Relaxed crystal structures

Cs3SnTe3 (C2/c), relaxed in r2SCAN+rVV10:
{"group": "C2/c", "cell": {"a": 17.505, "b": 14.357, "c": 10.26, "beta": 97.15}, "sites": [["Cs", "4e", 0, 0.0874, 0.25], ["Cs", "4e", 0, 0.3906, 0.25], ["Cs", "8f", 0.092, 0.3122, 0.6342], ["Cs", "8f", 0.2133, 0.0282, 0.6825], ["Sn", "8f", 0.1762, 0.259, 0.0474], ["Te", "8f", 0.0769, 0.1303, 0.9223], ["Te", "8f", 0.1201, 0.4354, 0.9801], ["Te", "8f", 0.1882, 0.232, 0.3168]]}

Sn4GeTe4Se (R3m), relaxed in r2SCAN+rVV10:
{"group": "R3m", "cell": {"a": 4.357, "c": 54.724}, "sites": [["Sn", "3a", 0, 0, 0], ["Sn", "3a", 0, 0, 0.1933], ["Sn", "3a", 0, 0, 0.4033], ["Sn", "3a", 0, 0, 0.5966], ["Ge", "3a", 0, 0, 0.8021], ["Te", "3a", 0, 0, 0.1089], ["Te", "3a", 0, 0, 0.3023], ["Te", "3a", 0, 0, 0.7056], ["Te", "3a", 0, 0, 0.899], ["Se", "3a", 0, 0, 0.501]]}

PbSn4Te5 (I4/mmm), relaxed in r2SCAN+rVV10:
{"group": "I4/mmm", "cell": {"a": 4.499, "c": 31.842}, "sites": [["Pb", "2a", 0, 0, 0], ["Sn", "4e", 0, 0, 0.2005], ["Sn", "4e", 0, 0, 0.3995], ["Te", "2b", 0, 0, 0.5], ["Te", "4e", 0, 0, 0.1016], ["Te", "4e", 0, 0, 0.3002]]}
